Relaxed structures from a DFT study of cyclo[CCCHCHCHCH] adsorbed on Ir(111)

They can include metastable forms and reference structures, such as a clean host or a free molecule. Learned potentials proposed many of the starting structures, and made any amorphous part.

A slab (C6H4Ir96), relaxed in rev-vdW-DF2 with the first 64 atoms held:
106
Lattice="10.9144 0 0 -5.4572 9.4522 0 0 0 30" pbc="T T F"
Ir 1.364 0.788 6
Ir 4.093 0.788 6
Ir 6.822 0.788 6
Ir 9.55 0.788 6
Ir 0 3.151 6
Ir 2.729 3.151 6
Ir 5.457 3.151 6
Ir 8.186 3.151 6
Ir -1.364 5.514 6
Ir 1.364 5.514 6
Ir 4.093 5.514 6
Ir 6.822 5.514 6
Ir -2.729 7.877 6
Ir 0 7.877 6
Ir 2.729 7.877 6
Ir 5.457 7.877 6
Ir 0 0 8.228
Ir 2.729 0 8.228
Ir 5.457 0 8.228
Ir 8.186 0 8.228
Ir -1.364 2.363 8.228
Ir 1.364 2.363 8.228
Ir 4.093 2.363 8.228
Ir 6.822 2.363 8.228
Ir -2.729 4.726 8.228
Ir 0 4.726 8.228
Ir 2.729 4.726 8.228
Ir 5.457 4.726 8.228
Ir -4.093 7.089 8.228
Ir -1.364 7.089 8.228
Ir 1.364 7.089 8.228
Ir 4.093 7.089 8.228
Ir 0 1.575 10.456
Ir 2.729 1.575 10.456
Ir 5.457 1.575 10.456
Ir 8.186 1.575 10.456
Ir -1.364 3.938 10.456
Ir 1.364 3.938 10.456
Ir 4.093 3.938 10.456
Ir 6.822 3.938 10.456
Ir -2.729 6.301 10.456
Ir 0 6.301 10.456
Ir 2.729 6.301 10.456
Ir 5.457 6.301 10.456
Ir -4.093 8.665 10.456
Ir -1.364 8.665 10.456
Ir 1.364 8.665 10.456
Ir 4.093 8.665 10.456
Ir 1.364 0.788 12.684
Ir 4.093 0.788 12.684
Ir 6.822 0.788 12.684
Ir 9.55 0.788 12.684
Ir 0 3.151 12.684
Ir 2.729 3.151 12.684
Ir 5.457 3.151 12.684
Ir 8.186 3.151 12.684
Ir -1.364 5.514 12.684
Ir 1.364 5.514 12.684
Ir 4.093 5.514 12.684
Ir 6.822 5.514 12.684
Ir -2.729 7.877 12.684
Ir 0 7.877 12.684
Ir 2.729 7.877 12.684
Ir 5.457 7.877 12.684
Ir 0.002 0.012 14.899
Ir 2.733 0.003 14.896
Ir 5.465 0.005 14.897
Ir 8.198 0.011 14.907
Ir -1.361 2.356 14.905
Ir 1.359 2.359 14.907
Ir 4.096 2.366 14.905
Ir 6.837 2.363 14.907
Ir -2.713 4.717 14.915
Ir -0.007 4.715 14.92
Ir 2.724 4.728 14.895
Ir 5.469 4.728 14.898
Ir -4.087 7.096 14.906
Ir -1.359 7.087 14.899
Ir 1.366 7.096 14.903
Ir 4.098 7.104 14.895
Ir 2.762 1.571 17.086
Ir 5.45 1.57 17.083
Ir 4.103 3.949 17.079
Ir 1.424 3.966 17.066
Ir 6.782 3.972 17.067
Ir -2.715 6.312 17.081
Ir 0.011 6.311 17.082
Ir 2.745 6.313 17.081
Ir 5.462 6.313 17.082
Ir -4.08 8.668 17.083
Ir -1.349 8.659 17.081
Ir 1.375 8.667 17.082
Ir 4.107 8.657 17.076
Ir 0.06 1.556 17.173
Ir 8.154 1.567 17.167
Ir -1.354 3.941 17.172
C -0.633 2.514 18.835
C 8.85 2.521 18.835
C 0.08 2.942 19.995
H 1.172 2.928 20.001
H 7.048 2.942 20.003
C 8.14 2.951 19.995
C -0.637 3.333 21.107
C 8.86 3.336 21.107
H -0.103 3.65 22.005
H 8.329 3.656 22.006

A slab (C6H4Ir96), relaxed in rev-vdW-DF2 with the first 64 atoms held:
106
Lattice="10.9144 0 0 -5.4572 9.4522 0 0 0 30" pbc="T T F"
Ir 1.364 0.788 6
Ir 4.093 0.788 6
Ir 6.822 0.788 6
Ir 9.55 0.788 6
Ir 0 3.151 6
Ir 2.729 3.151 6
Ir 5.457 3.151 6
Ir 8.186 3.151 6
Ir -1.364 5.514 6
Ir 1.364 5.514 6
Ir 4.093 5.514 6
Ir 6.822 5.514 6
Ir -2.729 7.877 6
Ir 0 7.877 6
Ir 2.729 7.877 6
Ir 5.457 7.877 6
Ir 0 0 8.228
Ir 2.729 0 8.228
Ir 5.457 0 8.228
Ir 8.186 0 8.228
Ir -1.364 2.363 8.228
Ir 1.364 2.363 8.228
Ir 4.093 2.363 8.228
Ir 6.822 2.363 8.228
Ir -2.729 4.726 8.228
Ir 0 4.726 8.228
Ir 2.729 4.726 8.228
Ir 5.457 4.726 8.228
Ir -4.093 7.089 8.228
Ir -1.364 7.089 8.228
Ir 1.364 7.089 8.228
Ir 4.093 7.089 8.228
Ir 0 1.575 10.456
Ir 2.729 1.575 10.456
Ir 5.457 1.575 10.456
Ir 8.186 1.575 10.456
Ir -1.364 3.938 10.456
Ir 1.364 3.938 10.456
Ir 4.093 3.938 10.456
Ir 6.822 3.938 10.456
Ir -2.729 6.301 10.456
Ir 0 6.301 10.456
Ir 2.729 6.301 10.456
Ir 5.457 6.301 10.456
Ir -4.093 8.665 10.456
Ir -1.364 8.665 10.456
Ir 1.364 8.665 10.456
Ir 4.093 8.665 10.456
Ir 1.364 0.788 12.684
Ir 4.093 0.788 12.684
Ir 6.822 0.788 12.684
Ir 9.55 0.788 12.684
Ir 0 3.151 12.684
Ir 2.729 3.151 12.684
Ir 5.457 3.151 12.684
Ir 8.186 3.151 12.684
Ir -1.364 5.514 12.684
Ir 1.364 5.514 12.684
Ir 4.093 5.514 12.684
Ir 6.822 5.514 12.684
Ir -2.729 7.877 12.684
Ir 0 7.877 12.684
Ir 2.729 7.877 12.684
Ir 5.457 7.877 12.684
Ir 0.008 0.001 14.905
Ir 1.361 2.347 14.907
Ir -1.356 2.35 14.907
Ir 4.083 2.351 14.895
Ir 6.826 2.352 14.898
Ir 0 4.716 14.897
Ir 2.723 4.721 14.903
Ir 5.453 4.729 14.895
Ir 8.185 4.722 14.906
Ir -4.092 7.096 14.907
Ir -1.365 7.084 14.896
Ir 1.369 7.086 14.899
Ir 4.099 7.101 14.92
Ir -2.738 9.445 14.898
Ir -0.004 9.444 14.906
Ir 2.744 9.443 14.915
Ir 2.742 1.567 17.076
Ir 5.45 1.565 17.082
Ir 8.137 1.593 17.067
Ir -1.363 3.947 17.083
Ir 1.367 3.928 17.082
Ir 4.091 3.918 17.081
Ir 6.817 3.925 17.079
Ir 5.463 6.236 17.066
Ir -2.708 6.275 17.086
Ir 0.012 6.291 17.081
Ir 2.726 6.287 17.082
Ir 1.362 8.647 17.081
Ir -1.361 8.652 17.083
Ir -0.008 1.608 17.167
Ir -4.047 8.623 17.174
Ir 4.097 8.653 17.171
C 10.429 0.534 18.837
C 5.681 8.742 18.832
C 9.703 0.936 19.997
H 9.175 1.892 20.007
H 6.208 6.963 19.993
C 5.657 7.906 19.989
C 9.717 0.114 21.105
C 4.96 8.332 21.101
H 9.175 0.414 22.003
H 4.943 7.708 21.996

A slab (C6H4Ir96), relaxed in rev-vdW-DF2 with the first 64 atoms held:
106
Lattice="10.9144 0 0 -5.4572 9.4522 0 0 0 30" pbc="T T F"
Ir 1.364 0.788 6
Ir 4.093 0.788 6
Ir 6.822 0.788 6
Ir 9.55 0.788 6
Ir 0 3.151 6
Ir 2.729 3.151 6
Ir 5.457 3.151 6
Ir 8.186 3.151 6
Ir -1.364 5.514 6
Ir 1.364 5.514 6
Ir 4.093 5.514 6
Ir 6.822 5.514 6
Ir -2.729 7.877 6
Ir 0 7.877 6
Ir 2.729 7.877 6
Ir 5.457 7.877 6
Ir 0 0 8.228
Ir 2.729 0 8.228
Ir 5.457 0 8.228
Ir 8.186 0 8.228
Ir -1.364 2.363 8.228
Ir 1.364 2.363 8.228
Ir 4.093 2.363 8.228
Ir 6.822 2.363 8.228
Ir -2.729 4.726 8.228
Ir 0 4.726 8.228
Ir 2.729 4.726 8.228
Ir 5.457 4.726 8.228
Ir -4.093 7.089 8.228
Ir -1.364 7.089 8.228
Ir 1.364 7.089 8.228
Ir 4.093 7.089 8.228
Ir 0 1.575 10.456
Ir 2.729 1.575 10.456
Ir 5.457 1.575 10.456
Ir 8.186 1.575 10.456
Ir -1.364 3.938 10.456
Ir 1.364 3.938 10.456
Ir 4.093 3.938 10.456
Ir 6.822 3.938 10.456
Ir -2.729 6.301 10.456
Ir 0 6.301 10.456
Ir 2.729 6.301 10.456
Ir 5.457 6.301 10.456
Ir -4.093 8.665 10.456
Ir -1.364 8.665 10.456
Ir 1.364 8.665 10.456
Ir 4.093 8.665 10.456
Ir 1.364 0.788 12.684
Ir 4.093 0.788 12.684
Ir 6.822 0.788 12.684
Ir 9.55 0.788 12.684
Ir 0 3.151 12.684
Ir 2.729 3.151 12.684
Ir 5.457 3.151 12.684
Ir 8.186 3.151 12.684
Ir -1.364 5.514 12.684
Ir 1.364 5.514 12.684
Ir 4.093 5.514 12.684
Ir 6.822 5.514 12.684
Ir -2.729 7.877 12.684
Ir 0 7.877 12.684
Ir 2.729 7.877 12.684
Ir 5.457 7.877 12.684
Ir 0.012 0.002 14.898
Ir 8.181 0.002 14.895
Ir -1.359 2.378 14.895
Ir 1.37 2.37 14.906
Ir 4.098 2.361 14.899
Ir 6.824 2.37 14.903
Ir -2.716 4.737 14.907
Ir 0.002 4.738 14.898
Ir 2.732 4.729 14.896
Ir 5.465 4.731 14.897
Ir -4.078 7.089 14.907
Ir -1.361 7.082 14.905
Ir 1.359 7.085 14.907
Ir 4.096 7.092 14.906
Ir -2.713 9.443 14.915
Ir -0.008 9.441 14.92
Ir 0.005 1.587 17.082
Ir 2.743 1.586 17.082
Ir 5.469 1.585 17.082
Ir 8.202 1.587 17.081
Ir -1.351 3.931 17.076
Ir 1.377 3.942 17.083
Ir 4.108 3.933 17.081
Ir 6.831 3.941 17.082
Ir 2.761 6.297 17.086
Ir 5.45 6.296 17.083
Ir -4.133 8.698 17.067
Ir 1.423 8.692 17.067
Ir 4.102 8.675 17.079
Ir -2.761 6.292 17.166
Ir 0.059 6.282 17.173
Ir -1.352 8.666 17.173
C -2.07 7.24 18.837
C -0.639 7.244 18.834
H -3.873 7.648 20.007
C -2.781 7.661 20
C 0.074 7.671 19.994
H 1.166 7.665 20
C -2.062 8.043 21.114
C -0.643 8.047 21.111
H -2.593 8.354 22.015
H -0.111 8.363 22.01

A slab (C6H4Ir96), relaxed in rev-vdW-DF2 with the first 64 atoms held:
106
Lattice="10.9144 0 0 -5.4572 9.4522 0 0 0 30" pbc="T T F"
Ir 1.364 0.788 6
Ir 4.093 0.788 6
Ir 6.822 0.788 6
Ir 9.55 0.788 6
Ir 0 3.151 6
Ir 2.729 3.151 6
Ir 5.457 3.151 6
Ir 8.186 3.151 6
Ir -1.364 5.514 6
Ir 1.364 5.514 6
Ir 4.093 5.514 6
Ir 6.822 5.514 6
Ir -2.729 7.877 6
Ir 0 7.877 6
Ir 2.729 7.877 6
Ir 5.457 7.877 6
Ir 0 0 8.228
Ir 2.729 0 8.228
Ir 5.457 0 8.228
Ir 8.186 0 8.228
Ir -1.364 2.363 8.228
Ir 1.364 2.363 8.228
Ir 4.093 2.363 8.228
Ir 6.822 2.363 8.228
Ir -2.729 4.726 8.228
Ir 0 4.726 8.228
Ir 2.729 4.726 8.228
Ir 5.457 4.726 8.228
Ir -4.093 7.089 8.228
Ir -1.364 7.089 8.228
Ir 1.364 7.089 8.228
Ir 4.093 7.089 8.228
Ir 0 1.575 10.456
Ir 2.729 1.575 10.456
Ir 5.457 1.575 10.456
Ir 8.186 1.575 10.456
Ir -1.364 3.938 10.456
Ir 1.364 3.938 10.456
Ir 4.093 3.938 10.456
Ir 6.822 3.938 10.456
Ir -2.729 6.301 10.456
Ir 0 6.301 10.456
Ir 2.729 6.301 10.456
Ir 5.457 6.301 10.456
Ir -4.093 8.665 10.456
Ir -1.364 8.665 10.456
Ir 1.364 8.665 10.456
Ir 4.093 8.665 10.456
Ir 1.364 0.788 12.684
Ir 4.093 0.788 12.684
Ir 6.822 0.788 12.684
Ir 9.55 0.788 12.684
Ir 0 3.151 12.684
Ir 2.729 3.151 12.684
Ir 5.457 3.151 12.684
Ir 8.186 3.151 12.684
Ir -1.364 5.514 12.684
Ir 1.364 5.514 12.684
Ir 4.093 5.514 12.684
Ir 6.822 5.514 12.684
Ir -2.729 7.877 12.684
Ir 0 7.877 12.684
Ir 2.729 7.877 12.684
Ir 5.457 7.877 12.684
Ir -1.353 2.367 14.894
Ir 1.376 2.359 14.908
Ir 4.103 2.354 14.896
Ir 6.829 2.358 14.901
Ir -2.714 4.733 14.912
Ir 0.009 4.739 14.914
Ir 2.736 4.722 14.899
Ir 5.47 4.721 14.896
Ir -4.077 7.087 14.901
Ir -1.366 7.09 14.904
Ir 1.357 7.075 14.914
Ir 4.102 7.081 14.908
Ir -5.441 9.442 14.899
Ir -2.719 9.44 14.901
Ir 0.001 9.436 14.912
Ir 2.731 9.44 14.894
Ir 0.023 1.554 17.082
Ir 2.755 1.567 17.08
Ir 5.481 1.583 17.084
Ir 8.211 1.56 17.08
Ir -1.339 3.871 17.066
Ir 1.392 3.921 17.084
Ir 4.11 3.928 17.082
Ir 6.827 3.913 17.084
Ir 2.757 6.286 17.084
Ir 5.478 6.282 17.08
Ir -4.083 8.658 17.079
Ir 1.435 8.676 17.066
Ir 4.122 8.655 17.082
Ir -2.745 6.265 17.171
Ir 0.025 6.286 17.18
Ir -1.342 8.697 17.171
C -1.562 6.377 18.832
C -0.848 7.618 18.833
H -2.099 4.604 19.996
C -1.542 5.544 19.99
C -0.119 8.02 19.992
H 0.413 8.973 20
C -0.843 5.97 21.101
C -0.137 7.2 21.102
H -0.829 5.348 21.997
H 0.406 7.5 22

A slab (C6H4Ir96), relaxed in rev-vdW-DF2 with the first 64 atoms held:
106
Lattice="10.9144 0 0 -5.4572 9.4522 0 0 0 30" pbc="T T F"
Ir 1.364 0.788 6
Ir 4.093 0.788 6
Ir 6.822 0.788 6
Ir 9.55 0.788 6
Ir 0 3.151 6
Ir 2.729 3.151 6
Ir 5.457 3.151 6
Ir 8.186 3.151 6
Ir -1.364 5.514 6
Ir 1.364 5.514 6
Ir 4.093 5.514 6
Ir 6.822 5.514 6
Ir -2.729 7.877 6
Ir 0 7.877 6
Ir 2.729 7.877 6
Ir 5.457 7.877 6
Ir 0 0 8.228
Ir 2.729 0 8.228
Ir 5.457 0 8.228
Ir 8.186 0 8.228
Ir -1.364 2.363 8.228
Ir 1.364 2.363 8.228
Ir 4.093 2.363 8.228
Ir 6.822 2.363 8.228
Ir -2.729 4.726 8.228
Ir 0 4.726 8.228
Ir 2.729 4.726 8.228
Ir 5.457 4.726 8.228
Ir -4.093 7.089 8.228
Ir -1.364 7.089 8.228
Ir 1.364 7.089 8.228
Ir 4.093 7.089 8.228
Ir 0 1.575 10.456
Ir 2.729 1.575 10.456
Ir 5.457 1.575 10.456
Ir 8.186 1.575 10.456
Ir -1.364 3.938 10.456
Ir 1.364 3.938 10.456
Ir 4.093 3.938 10.456
Ir 6.822 3.938 10.456
Ir -2.729 6.301 10.456
Ir 0 6.301 10.456
Ir 2.729 6.301 10.456
Ir 5.457 6.301 10.456
Ir -4.093 8.665 10.456
Ir -1.364 8.665 10.456
Ir 1.364 8.665 10.456
Ir 4.093 8.665 10.456
Ir 1.364 0.788 12.684
Ir 4.093 0.788 12.684
Ir 6.822 0.788 12.684
Ir 9.55 0.788 12.684
Ir 0 3.151 12.684
Ir 2.729 3.151 12.684
Ir 5.457 3.151 12.684
Ir 8.186 3.151 12.684
Ir -1.364 5.514 12.684
Ir 1.364 5.514 12.684
Ir 4.093 5.514 12.684
Ir 6.822 5.514 12.684
Ir -2.729 7.877 12.684
Ir 0 7.877 12.684
Ir 2.729 7.877 12.684
Ir 5.457 7.877 12.684
Ir 10.913 0.001 14.904
Ir 1.365 2.347 14.912
Ir -1.355 2.351 14.901
Ir 4.095 2.351 14.894
Ir 6.838 2.354 14.899
Ir -2.717 4.722 14.908
Ir 0.01 4.717 14.896
Ir 2.736 4.721 14.901
Ir 5.469 4.73 14.894
Ir -4.085 7.103 14.914
Ir -1.358 7.085 14.899
Ir 1.377 7.084 14.896
Ir 4.107 7.096 14.912
Ir -2.737 9.438 14.914
Ir 0.009 9.444 14.908
Ir 2.744 9.45 14.901
Ir 2.799 1.587 17.067
Ir 5.486 1.566 17.082
Ir 8.195 1.57 17.079
Ir -1.338 3.93 17.08
Ir 1.388 3.946 17.084
Ir 4.117 3.924 17.08
Ir 6.844 3.918 17.082
Ir 5.482 6.234 17.067
Ir -2.702 6.285 17.084
Ir 0.016 6.292 17.082
Ir 2.733 6.277 17.084
Ir -1.337 8.649 17.084
Ir 1.384 8.646 17.08
Ir 0.022 1.607 17.171
Ir 4.075 8.629 17.169
Ir -4.068 8.65 17.181
C 0.513 0.526 18.833
C 5.252 8.74 18.833
C 1.236 0.928 19.995
H 1.773 1.88 20.004
H 4.7 6.974 20
C 5.26 7.911 19.994
C 1.207 0.114 21.109
C 5.952 8.339 21.108
H 1.744 0.417 22.009
H 5.955 7.722 22.008
